Relaxed surfaces of CdAlSbTe (R3m)

Miller indices refer to the conventional cell with roughly a = 4.5 Å, c = 22.4 Å. A slab's termination, or an adsorbate's site, needn't be the most stable one. Unless it was free, the lattice is the bulk crystal's, which may come from another functional.

A (11-20) slab (7 Al, 7 Cd, 7 Sb and 7 Te atoms), relaxed in r2SCAN+D3(BJ):
28
Lattice="7.6839 0 0 2.5613 7.3869 0 0 0 27.6889" pbc="T T F"
Te 5.143 6.16 6.838
Sb 7.805 2.906 6.99
Cd 0.295 0.234 7.625
Al 5.469 3.768 7.8
Cd 6.299 7.284 9.191
Al 8.855 3.544 9.352
Te 8.899 6.202 9.385
Sb 3.731 2.687 9.468
Sb 7.634 2.757 11.624
Te 5.067 6.183 11.551
Cd 10.176 7.369 11.627
Al 5.061 3.519 11.658
Sb 3.76 2.716 13.844
Al 8.897 3.556 13.844
Te 8.896 6.203 13.844
Cd 6.299 7.32 13.844
Al 5.061 3.519 16.031
Sb 7.634 2.757 16.065
Te 5.067 6.183 16.138
Cd 10.176 7.369 16.061
Sb 3.731 2.687 18.221
Al 8.855 3.544 18.337
Te 8.899 6.202 18.304
Cd 6.299 7.284 18.498
Al 5.469 3.768 19.889
Cd 0.295 0.234 20.064
Sb 7.805 2.906 20.699
Te 5.143 6.16 20.851

A (1 0 -1 10) slab (14 Al, 14 Cd, 14 Sb and 14 Te atoms), relaxed in r2SCAN+D3(BJ) with the first 24 atoms held:
56
Lattice="8.8726 0 0 0 14.7842 0 0 0 26.4813" pbc="T T F"
Sb 0 8.042 11.029
Sb 4.436 8.042 11.029
Te 2.218 0.528 11.241
Te 6.654 0.528 11.241
Cd 2.218 3.331 11.507
Cd 6.654 3.331 11.507
Al 0 10.663 11.613
Al 4.436 10.663 11.613
Sb 2.218 11.37 12.949
Sb 6.654 11.37 12.949
Te 0 3.856 13.161
Te 4.436 3.856 13.161
Cd 0 6.659 13.427
Cd 4.436 6.659 13.427
Al 2.218 13.991 13.532
Al 6.654 13.991 13.532
Sb 0 14.698 14.869
Sb 4.436 14.698 14.869
Te 2.218 7.184 15.08
Te 6.654 7.184 15.08
Cd 2.218 9.987 15.346
Cd 6.654 9.987 15.346
Al 0 2.534 15.452
Al 4.436 2.534 15.452
Sb 5.2 1.404 7.076
Sb 8.112 1.404 7.076
Te 2.222 8.205 7.139
Te 6.658 8.33 7.133
Al 4.584 3.609 8.33
Al 8.725 3.61 8.33
Cd 2.207 10.61 8.271
Cd 6.642 10.737 8.255
Sb 2.219 4.652 9.068
Sb 6.655 4.934 9.256
Te 0.019 12.047 9.309
Te 4.401 12.048 9.31
Cd 4.46 0.185 9.486
Cd 8.849 0.183 9.486
Al 2.219 7.385 9.555
Al 6.655 7.579 9.574
Sb 2.218 3.407 16.686
Sb 6.654 3.377 16.678
Te 0.029 10.598 17.027
Te 4.407 10.599 17.027
Cd 4.465 13.483 17.431
Cd 8.845 13.483 17.431
Al 6.653 5.939 17.509
Al 2.218 6.02 17.462
Cd 2.219 1.363 18.404
Cd 6.653 1.38 18.447
Al 5.37 8.59 18.358
Al 7.938 8.588 18.356
Sb 0.037 6.29 18.974
Sb 4.399 6.292 18.975
Te 2.218 13.647 19.235
Te 6.655 13.67 19.289

A (0001) slab (4 Al, 4 Cd, 4 Sb and 4 Te atoms), relaxed in r2SCAN+D3(BJ) with the first 6 atoms held:
16
Lattice="4.4363 0 0 0 7.6839 0 0 0 29.1538" pbc="T T F"
Te 2.218 1.281 13.407
Te 0 5.123 13.407
Cd 0 2.561 14.577
Cd 2.218 6.403 14.577
Sb 0 2.561 17.345
Sb 2.218 6.403 17.345
Cd 0 2.518 8.342
Sb 0 0.004 9.802
Sb 2.218 3.756 9.873
Al 0 5.146 10.748
Al 2.218 1.187 10.816
Al 2.218 3.862 18.249
Al 0 7.668 18.187
Te 2.218 4.06 20.836
Te 0 7.378 20.813
Cd 2.218 1.367 20.898

A (11-20) slab (10 Al, 10 Cd, 10 Sb and 10 Te atoms), relaxed in r2SCAN+D3(BJ) with the first 8 atoms held:
40
Lattice="7.6839 0 0 2.5613 7.3869 0 0 0 34.3433" pbc="T T F"
Cd 7.684 0.007 16.063
Sb 7.684 2.775 16.063
Al 5.123 3.578 16.063
Te 5.123 6.224 16.063
Cd 3.842 0.007 18.281
Sb 3.842 2.775 18.281
Al 1.281 3.578 18.281
Te 8.965 6.224 18.281
Te 5.191 6.19 6.824
Sb 7.853 2.939 7.005
Cd 0.351 0.267 7.633
Al 5.516 3.806 7.812
Cd 6.359 7.322 9.163
Al 8.908 3.575 9.365
Te 8.952 6.232 9.388
Sb 3.785 2.719 9.485
Te 5.122 6.213 11.517
Cd 7.668 0.008 11.633
Sb 7.689 2.783 11.636
Al 5.117 3.554 11.676
Te 8.951 6.23 13.848
Cd 6.364 7.365 13.784
Sb 3.826 2.757 13.872
Al 1.276 3.583 13.851
Sb 7.668 2.757 20.471
Al 5.118 3.583 20.493
Te 5.109 6.23 20.495
Cd 10.206 7.365 20.559
Cd 3.827 0.008 22.71
Sb 3.848 2.783 22.707
Al 1.276 3.554 22.668
Te 8.964 6.213 22.826
Sb 7.627 2.719 24.859
Al 5.066 3.575 24.979
Te 5.111 6.232 24.955
Cd 10.201 7.322 25.18
Al 1.674 3.806 26.531
Cd 4.193 0.267 26.71
Sb 4.011 2.939 27.338
Te 9.033 6.19 27.52
